Relaxed structures from a DFT study of self-trapped holes (a peroxide at charge +2) in amorphous InGaZnO4 (cooled at 3 K/ps)

They can include metastable forms and reference structures, such as a clean host or a free molecule. Learned potentials proposed many of the starting structures, and made any amorphous part.

A periodic cell (24 Ga, 24 In, 96 O and 24 Zn atoms, charge +2), relaxed in r2SCAN:
168
Lattice="12.899 0 0 0 12.899 0 0 0 12.899" pbc="T T T"
O 1.785 2.888 0.229
O 5.229 3.805 0.204
O 5.477 6.616 0.249
O 7.865 4.593 0.269
O 2.27 7.799 0.541
O 8.114 8.237 0.514
O 10.998 8.637 0.552
O 0.23 5.289 0.795
Ga 9.654 7.373 0.878
O 8.569 11.083 0.902
Ga 6.265 5.12 1.049
Zn 2.066 0.89 1.053
Zn 3.537 3.5 1.099
O 3.32 10.323 1.116
In 4.368 8.366 1.166
Zn 1.479 9.629 1.22
In 8.452 0.293 1.262
O 6.916 1.772 1.277
In 9.787 4.373 1.326
Ga 5.211 1.07 1.356
In 0.014 3.296 1.395
Zn 10.299 10.202 1.417
Ga 11.595 0.175 1.655
O 5.33 12.128 1.678
In 1.774 6.204 1.81
Zn 7.507 9.469 1.939
O 0.196 1.242 2.033
O 10.175 1.264 2.028
O 3.618 1.749 1.989
O 2.953 4.666 2.444
O 9.586 6.387 2.454
Ga 3.712 11.49 2.451
O 11.253 11.474 2.498
O 5.775 9.043 2.64
O 11.437 3.96 2.767
O 2.194 12.483 2.766
O 6.139 5.25 2.855
O 3.403 7.351 2.876
O 8.714 3.603 2.964
O 9.199 9.475 3.067
O 1.258 9.593 3.112
Zn 7.094 2.536 3.428
O 8.179 12.646 3.442
O 0.737 6.749 3.542
O 5.53 1.409 3.628
Zn 10.239 2.442 3.574
Ga 1.057 0.74 3.682
Zn 11.985 5.572 3.669
In 7.976 5.378 3.848
In 4.188 5.595 3.856
Zn 9.915 7.903 3.961
Ga 2.02 8.133 4.029
Ga 3.783 1.999 4.107
O 1.87 2.29 4.083
O 4.522 11.225 4.123
In 9.848 11.209 4.108
Zn 6.058 12.528 4.104
O 8.377 1.032 4.187
Ga 5.052 9.349 4.295
In 0.229 10.495 4.648
O 12.661 12.673 4.569
O 4.087 3.66 4.898
O 11.246 6.876 4.985
O 8.424 6.964 5.048
O 3.473 8.797 5.026
O 7.281 3.765 5.146
O 11.174 9.899 5.084
O 12.859 4.523 5.327
O 10.963 2.12 5.36
Zn 1.894 3.794 5.4
O 6.374 9.214 5.535
O 5.28 6.172 5.554
Zn 3.323 11.926 5.589
O 3.549 0.897 5.708
O 2.354 5.772 5.679
O 0.956 8.557 5.733
O 6.912 12.261 5.808
Ga 11.565 0.448 5.914
In 0.331 6.575 5.948
O 9.94 12.418 5.853
Zn 5.614 4.097 5.999
Zn 6.731 7.391 6.048
Ga 8.337 0.447 6.07
O 1.56 11.195 6.139
Ga 11.587 3.619 6.221
Zn 9.838 6.58 6.377
O 10.042 4.633 6.522
Zn 8.368 3.542 6.675
In 2.6 9.339 6.893
Zn 11.068 9.434 6.906
In 6.258 10.7 6.962
O 4.159 10.866 7.004
O 1.832 2.906 7.202
In 3.775 5.987 7.162
Ga 3.06 1.55 7.391
O 7.964 1.677 7.362
O 12.476 0.531 7.471
O 5.374 4.683 7.819
O 7.443 7.018 7.805
O 10.3 7.898 7.817
O 12.881 6.218 8.009
O 3.58 7.849 7.961
O 11.909 3.417 8.059
O 11.849 10.66 8.082
In 0.797 11.846 8.081
O 4.623 2.121 8.217
O 7.812 10.22 8.249
Zn 6.22 1.075 8.458
O 8.405 4.19 8.543
In 0.972 4.363 8.526
Zn 10.428 4.67 8.534
O 2.687 0.143 8.644
O 5.796 12.115 8.705
O 2.194 10.376 8.797
Ga 3.968 11.389 8.843
Zn 11.768 1.611 8.884
O 2.977 4.952 8.864
In 8.544 8.335 8.931
In 6.743 5.576 9.146
Ga 4.344 3.672 9.215
Zn 11.762 7.273 9.227
Ga 8.536 2.579 9.415
O 5.101 9.794 9.382
O 9.923 1.391 9.612
Ga 4.218 8.215 9.637
Ga 6.734 10.64 9.759
Ga 11.28 10.736 9.827
O 7.135 1.619 10.138
O 10.752 5.666 10.122
O 5.34 6.941 10.324
O 0.085 11.597 10.275
O 5.745 4.15 10.45
O 11.366 8.924 10.354
O 3.159 2.76 10.517
Zn 8.471 0.048 10.628
O 0.535 4.272 10.577
O 8.022 6.537 10.59
O 9.808 11.425 10.634
O 12.46 1.592 10.676
O 7.807 9.222 10.664
O 2.766 8.436 10.769
O 3.669 11.568 10.808
In 3.287 0.761 10.924
In 1.887 10.382 10.915
O 8.983 3.509 11.078
Ga 9.178 5.325 11.245
O 6.998 11.674 11.281
O 0.158 7.132 11.443
Ga 0.051 0.07 11.547
Ga 2.006 3.789 11.516
Zn 4.734 5.401 11.618
In 10.583 1.858 11.688
Ga 1.999 7.099 11.742
In 12.106 5.249 11.833
In 6.722 7.829 11.835
O 2.808 5.446 11.916
Zn 8.604 10.523 11.928
Ga 12.158 8.672 12.009
In 6.992 2.745 12.085
O 1.75 0.059 12.231
O 8.715 1.116 12.285
O 4.831 0.7 12.39
O 0.546 9.915 12.459
In 5.176 11.429 12.454
O 5.49 9.382 12.579
O 11.55 0.064 12.734
O 10.202 5.95 12.7
O 11.257 3.435 12.893

A periodic cell (24 Ga, 24 In, 96 O and 24 Zn atoms, charge +2), relaxed in HSE06:
168
Lattice="12.899 0 0 0 12.899 0 0 0 12.899" pbc="T T T"
O 1.783 2.906 0.233
O 5.256 3.804 0.2
O 5.493 6.621 0.249
O 7.874 4.583 0.301
O 2.293 7.779 0.546
O 8.12 8.258 0.489
O 10.992 8.645 0.541
O 0.244 5.283 0.793
Ga 9.65 7.381 0.857
O 8.578 11.094 0.892
Zn 2.071 0.911 1.052
Zn 3.55 3.498 1.094
Ga 6.271 5.125 1.05
In 4.38 8.366 1.182
Zn 1.491 9.618 1.225
O 3.325 10.294 1.158
In 8.467 0.288 1.262
Ga 5.211 1.053 1.319
O 6.916 1.738 1.256
In 9.787 4.391 1.333
In 0.001 3.298 1.372
Zn 10.3 10.208 1.424
Ga 11.599 0.185 1.658
O 5.318 12.12 1.652
In 1.781 6.199 1.812
Zn 7.518 9.47 1.938
O 0.192 1.26 2.038
O 10.175 1.26 2.031
O 3.643 1.75 1.975
O 2.993 4.695 2.421
O 9.565 6.401 2.433
Ga 3.72 11.498 2.449
O 11.245 11.491 2.499
O 5.784 9.044 2.646
O 11.44 3.974 2.746
O 2.205 12.495 2.752
O 6.148 5.272 2.853
O 3.408 7.357 2.887
O 8.72 3.611 2.97
O 9.207 9.487 3.077
O 1.216 9.579 3.117
O 8.198 12.659 3.449
Zn 7.107 2.528 3.452
O 0.758 6.737 3.538
O 5.536 1.416 3.644
Zn 10.256 2.455 3.563
Ga 1.067 0.743 3.672
Zn 12.011 5.567 3.676
In 7.97 5.367 3.848
In 4.202 5.601 3.846
Zn 9.896 7.878 3.939
Ga 2.016 8.138 4.027
Ga 3.797 2.003 4.119
O 1.892 2.28 4.086
O 4.529 11.238 4.118
In 9.865 11.212 4.106
Zn 6.06 12.54 4.12
O 8.381 1.01 4.187
Ga 5.049 9.36 4.29
O 12.688 12.675 4.572
In 0.234 10.489 4.662
O 4.087 3.672 4.888
O 8.421 6.943 5.044
O 11.255 6.882 4.976
O 3.461 8.832 5.01
O 11.187 9.931 5.102
O 7.285 3.778 5.157
O 12.853 4.527 5.33
O 10.988 2.124 5.35
Zn 1.895 3.786 5.412
O 6.351 9.213 5.545
O 5.256 6.179 5.551
Zn 3.322 11.924 5.596
O 3.548 0.897 5.718
O 2.337 5.762 5.713
O 0.968 8.543 5.739
O 6.932 12.241 5.805
O 9.951 12.429 5.835
Ga 11.58 0.451 5.902
Zn 5.609 4.117 5.992
In 0.336 6.572 5.955
Zn 6.724 7.388 6.04
Ga 8.345 0.437 6.069
O 1.558 11.183 6.143
Ga 11.588 3.62 6.226
Zn 9.856 6.575 6.359
O 10.046 4.629 6.536
Zn 8.371 3.53 6.689
In 2.607 9.334 6.887
Zn 11.052 9.452 6.918
In 6.247 10.705 6.954
O 4.158 10.861 7.009
O 1.829 2.902 7.216
In 3.765 5.986 7.167
Ga 3.059 1.549 7.4
O 7.966 1.664 7.356
O 12.466 0.509 7.473
O 5.36 4.693 7.816
O 7.404 7.016 7.813
O 10.269 7.908 7.816
O 12.867 6.21 8.003
O 3.577 7.846 7.955
O 11.915 3.41 8.056
O 11.851 10.658 8.1
In 0.792 11.835 8.075
O 4.618 2.122 8.225
O 7.783 10.216 8.239
Zn 6.216 1.078 8.481
In 0.967 4.366 8.53
Zn 10.432 4.652 8.542
O 2.682 0.135 8.641
O 8.402 4.184 8.556
O 5.784 12.113 8.704
O 2.183 10.373 8.785
Ga 3.956 11.389 8.843
Zn 11.76 1.604 8.88
O 2.965 4.942 8.855
In 8.503 8.336 8.903
In 6.729 5.573 9.149
Ga 4.333 3.673 9.213
Zn 11.741 7.273 9.218
Ga 8.525 2.588 9.444
O 5.08 9.799 9.391
O 9.916 1.413 9.628
Ga 4.208 8.214 9.631
Ga 6.716 10.637 9.749
Ga 11.289 10.731 9.841
O 10.756 5.66 10.126
O 7.132 1.63 10.164
O 5.337 6.958 10.326
O 0.09 11.592 10.284
O 5.725 4.165 10.434
O 11.396 8.923 10.36
O 3.15 2.747 10.517
Zn 8.478 0.049 10.645
O 0.533 4.272 10.579
O 8.004 6.525 10.595
O 7.791 9.211 10.64
O 9.81 11.414 10.633
O 12.444 1.581 10.674
O 2.746 8.421 10.751
O 3.638 11.56 10.808
In 3.273 0.753 10.922
In 1.877 10.359 10.89
O 8.966 3.523 11.095
Ga 9.186 5.336 11.233
O 6.991 11.662 11.27
Ga 0.054 0.071 11.546
Ga 2.007 3.787 11.51
O 0.163 7.123 11.473
Zn 4.74 5.41 11.618
In 10.593 1.859 11.693
Ga 2.003 7.093 11.749
In 12.112 5.251 11.838
In 6.713 7.838 11.828
O 2.812 5.442 11.898
Zn 8.593 10.511 11.914
Ga 12.17 8.667 12.016
In 7.031 2.758 12.115
O 1.745 0.093 12.228
O 8.739 1.121 12.294
O 4.806 0.663 12.374
In 5.168 11.418 12.435
O 0.57 9.896 12.452
O 5.477 9.381 12.581
O 11.565 0.076 12.741
O 10.2 5.951 12.695
O 11.247 3.445 12.888

A periodic cell (24 Ga, 24 In, 96 O and 24 Zn atoms, charge +1, net moment 1 μB), relaxed in r2SCAN:
168
Lattice="12.899 0 0 0 12.899 0 0 0 12.899" pbc="T T T"
O 11.251 3.417 0.011
O 1.768 2.891 0.244
O 5.229 3.803 0.212
O 7.867 4.604 0.233
O 5.452 6.614 0.233
O 2.259 7.791 0.534
O 8.08 8.166 0.53
O 10.999 8.618 0.539
O 0.213 5.279 0.806
O 8.618 11.011 0.822
Ga 9.65 7.366 0.895
Ga 6.27 5.126 1.033
Zn 2.054 0.891 1.062
Zn 3.533 3.504 1.101
In 4.371 8.372 1.167
Zn 1.464 9.621 1.219
O 3.3 10.292 1.167
In 8.434 0.226 1.328
Ga 5.216 1.084 1.344
O 6.924 1.755 1.257
In 9.795 4.363 1.349
In 12.894 3.288 1.426
Zn 10.337 10.192 1.427
O 5.297 12.129 1.598
Ga 11.584 0.171 1.683
In 1.759 6.203 1.81
Zn 7.542 9.492 1.919
O 0.199 1.231 2.046
O 3.612 1.744 1.968
O 10.156 1.244 2.056
O 2.949 4.673 2.444
Ga 3.731 11.501 2.449
O 9.614 6.382 2.472
O 11.267 11.466 2.528
O 5.798 9.047 2.622
O 11.419 3.937 2.8
O 6.131 5.32 2.834
O 2.208 12.481 2.793
O 8.665 3.653 2.94
O 3.386 7.36 2.871
O 9.24 9.423 3.025
O 1.188 9.577 3.1
O 8.065 12.261 3.276
Zn 7.096 2.536 3.512
O 0.73 6.741 3.548
O 5.53 1.39 3.595
Zn 10.112 2.393 3.643
Ga 1.064 0.743 3.698
Zn 11.976 5.554 3.682
In 7.972 5.433 3.822
In 4.186 5.613 3.849
Zn 9.958 7.918 3.976
Ga 2.007 8.153 4.016
Zn 6.228 12.515 4.03
Ga 3.801 1.989 4.106
O 1.887 2.297 4.075
In 9.764 11.219 4.089
O 4.59 11.269 4.102
Ga 5.075 9.387 4.27
O 8.444 1.368 4.387
In 0.192 10.512 4.635
O 12.676 12.677 4.587
O 4.103 3.663 4.88
O 11.257 6.87 5.004
O 3.471 8.861 4.979
O 8.434 6.994 5.058
O 11.131 9.911 5.074
O 7.276 3.869 5.167
O 11.05 2.124 5.367
Zn 1.901 3.794 5.395
O 12.873 4.532 5.351
O 6.384 9.247 5.526
O 5.263 6.211 5.553
Zn 3.359 11.931 5.556
O 3.539 0.905 5.71
O 2.365 5.775 5.67
O 0.964 8.56 5.724
Ga 11.559 0.437 5.924
O 6.892 12.389 5.859
O 9.931 12.427 5.859
Zn 5.602 4.14 5.996
In 0.341 6.579 5.95
Zn 6.732 7.418 6.042
Ga 8.36 0.54 6.058
O 1.574 11.198 6.113
Ga 11.605 3.618 6.244
Zn 9.838 6.567 6.378
O 10.054 4.627 6.549
Zn 8.355 3.572 6.684
In 2.613 9.358 6.865
Zn 11.051 9.434 6.891
In 6.282 10.765 6.925
O 4.174 10.879 6.993
O 1.84 2.915 7.204
In 3.767 6 7.166
Ga 3.061 1.552 7.392
O 7.985 1.72 7.439
O 12.473 0.519 7.489
O 5.356 4.691 7.819
O 7.425 7.008 7.801
O 10.296 7.895 7.815
O 3.575 7.867 7.947
O 12.887 6.222 8.015
O 11.912 3.414 8.087
O 11.887 10.629 8.065
In 0.816 11.845 8.06
O 4.618 2.12 8.232
O 7.799 10.202 8.227
Zn 6.222 1.077 8.46
In 0.966 4.364 8.535
O 2.689 0.145 8.641
O 8.399 4.2 8.567
Zn 10.415 4.657 8.567
O 5.795 12.116 8.708
O 2.207 10.379 8.787
Ga 3.973 11.389 8.836
Zn 11.767 1.6 8.903
O 2.965 4.967 8.866
In 8.536 8.319 8.917
Ga 4.325 3.678 9.215
In 6.735 5.567 9.153
Zn 11.748 7.253 9.233
Ga 8.529 2.549 9.387
O 5.087 9.797 9.393
O 9.926 1.372 9.629
Ga 4.207 8.216 9.63
Ga 6.733 10.625 9.736
Ga 11.307 10.725 9.803
O 10.726 5.663 10.147
O 7.133 1.607 10.155
O 5.326 6.941 10.313
O 11.378 8.917 10.345
O 0.097 11.599 10.27
O 5.717 4.147 10.444
O 3.121 2.764 10.505
Zn 8.483 0.038 10.633
O 0.518 4.272 10.584
O 8.006 6.515 10.603
O 7.808 9.203 10.647
O 9.823 11.413 10.579
O 12.453 1.586 10.698
O 2.746 8.426 10.754
O 3.666 11.575 10.809
In 3.293 0.771 10.923
In 1.888 10.38 10.906
O 8.982 3.469 11.083
Ga 9.128 5.287 11.3
O 7.014 11.658 11.25
O 0.15 7.115 11.444
Ga 1.982 3.783 11.529
Ga 0.053 0.062 11.56
Zn 4.724 5.393 11.619
In 10.566 1.834 11.714
Ga 1.99 7.091 11.739
In 12.081 5.238 11.843
In 6.711 7.826 11.833
O 2.797 5.437 11.915
Zn 8.646 10.502 11.874
Ga 12.159 8.66 12.002
In 6.994 2.684 12.103
O 1.759 0.061 12.236
O 4.873 0.745 12.343
O 8.725 1.046 12.323
O 0.545 9.909 12.449
In 5.205 11.446 12.414
O 5.465 9.386 12.552
O 10.195 5.934 12.72
O 11.564 0.046 12.757

A periodic cell (24 Ga, 24 In, 96 O and 24 Zn atoms, charge +1, net moment 1 μB), relaxed in HSE06:
168
Lattice="12.899 0 0 0 12.899 0 0 0 12.899" pbc="T T T"
O 11.245 3.428 0.002
O 1.768 2.907 0.244
O 5.256 3.8 0.204
O 5.474 6.615 0.238
O 7.88 4.59 0.268
O 2.287 7.772 0.54
O 8.092 8.194 0.5
O 10.994 8.626 0.532
O 0.232 5.273 0.804
O 8.621 11.027 0.82
Ga 9.646 7.372 0.872
Ga 6.277 5.124 1.036
Zn 2.062 0.91 1.057
Zn 3.548 3.5 1.093
O 6.918 1.713 1.204
In 4.386 8.369 1.184
Zn 1.484 9.614 1.224
O 3.313 10.268 1.211
In 8.449 0.228 1.323
Ga 5.212 1.064 1.298
In 12.883 3.289 1.401
In 9.796 4.375 1.356
Zn 10.332 10.199 1.432
O 5.296 12.122 1.585
Ga 11.589 0.181 1.678
In 1.771 6.199 1.811
Zn 7.551 9.491 1.918
O 0.199 1.248 2.046
O 10.161 1.246 2.049
O 3.638 1.745 1.956
O 2.995 4.702 2.416
O 9.586 6.395 2.45
Ga 3.744 11.511 2.453
O 11.259 11.485 2.522
O 5.808 9.045 2.632
O 11.423 3.953 2.774
O 6.143 5.331 2.834
O 2.222 12.494 2.784
O 3.393 7.364 2.884
O 8.674 3.657 2.953
O 9.244 9.441 3.039
O 1.155 9.565 3.105
O 8.1 12.311 3.296
O 0.752 6.731 3.542
O 5.541 1.408 3.611
Zn 10.123 2.391 3.633
Zn 7.102 2.546 3.572
Ga 1.076 0.749 3.685
Zn 12.006 5.549 3.686
In 7.969 5.425 3.823
In 4.204 5.617 3.836
Zn 9.935 7.895 3.952
Ga 2.005 8.157 4.014
Zn 6.238 12.538 4.043
Ga 3.815 1.996 4.114
O 1.906 2.292 4.074
In 9.784 11.234 4.085
O 4.602 11.282 4.102
Ga 5.073 9.399 4.269
O 8.452 1.345 4.4
In 0.2 10.511 4.643
O 12.7 12.682 4.586
O 4.104 3.677 4.87
O 11.265 6.877 4.991
O 3.459 8.896 4.963
O 8.43 6.975 5.055
O 11.148 9.948 5.085
O 7.279 3.885 5.186
O 11.06 2.128 5.363
Zn 1.9 3.787 5.407
O 12.863 4.536 5.352
O 5.237 6.22 5.549
O 6.361 9.245 5.541
Zn 3.359 11.931 5.561
O 3.534 0.908 5.716
O 2.342 5.763 5.708
O 0.977 8.544 5.728
Ga 11.574 0.442 5.912
O 6.911 12.367 5.864
O 9.947 12.431 5.855
Zn 5.592 4.162 5.995
In 0.343 6.576 5.958
Zn 6.723 7.413 6.038
Ga 8.37 0.521 6.074
O 1.57 11.187 6.115
Ga 11.602 3.621 6.247
Zn 9.856 6.568 6.362
O 10.057 4.629 6.562
Zn 8.359 3.563 6.7
In 2.618 9.354 6.857
Zn 11.03 9.463 6.897
In 6.265 10.768 6.923
O 4.169 10.877 6.999
O 1.832 2.91 7.217
In 3.754 6.001 7.171
Ga 3.057 1.552 7.398
O 7.99 1.708 7.443
O 12.468 0.5 7.487
O 5.34 4.709 7.817
O 7.39 7.009 7.812
O 10.265 7.914 7.813
O 3.572 7.866 7.941
O 12.868 6.214 8.008
O 11.915 3.409 8.082
O 11.883 10.632 8.083
In 0.807 11.833 8.052
O 4.612 2.128 8.23
O 7.77 10.208 8.222
Zn 6.21 1.081 8.493
In 0.958 4.367 8.538
O 2.683 0.138 8.637
O 8.398 4.194 8.58
Zn 10.419 4.642 8.574
O 5.777 12.116 8.712
O 2.191 10.375 8.77
Ga 3.958 11.387 8.837
Zn 11.763 1.592 8.896
O 2.949 4.957 8.856
In 8.495 8.331 8.886
Ga 4.312 3.681 9.213
In 6.721 5.567 9.158
Zn 11.727 7.259 9.223
Ga 8.52 2.55 9.403
O 5.067 9.801 9.397
O 9.923 1.391 9.64
Ga 4.198 8.216 9.625
Ga 6.712 10.626 9.731
Ga 11.312 10.719 9.819
O 7.134 1.617 10.183
O 10.732 5.66 10.151
O 5.323 6.958 10.318
O 0.098 11.59 10.279
O 5.697 4.165 10.425
O 11.41 8.916 10.353
O 3.113 2.748 10.502
O 0.516 4.272 10.586
O 7.987 6.498 10.613
O 7.788 9.192 10.625
O 9.821 11.396 10.582
Zn 8.492 0.035 10.655
O 12.444 1.573 10.692
O 2.725 8.411 10.733
O 3.629 11.559 10.804
In 3.266 0.756 10.915
In 1.873 10.353 10.877
O 8.973 3.481 11.093
O 7.002 11.647 11.246
Ga 9.145 5.299 11.283
Ga 1.985 3.78 11.521
O 0.157 7.108 11.477
Ga 0.054 0.059 11.557
Zn 4.731 5.399 11.622
In 10.583 1.839 11.711
Ga 1.997 7.085 11.747
In 12.091 5.241 11.849
In 6.703 7.832 11.827
O 2.801 5.432 11.896
Zn 8.627 10.49 11.87
Ga 12.171 8.655 12.013
In 7.056 2.704 12.13
O 1.749 0.088 12.233
O 4.815 0.686 12.333
O 8.762 1.053 12.327
O 0.571 9.889 12.444
In 5.186 11.431 12.401
O 5.453 9.381 12.556
O 10.196 5.932 12.716
O 11.577 0.057 12.759
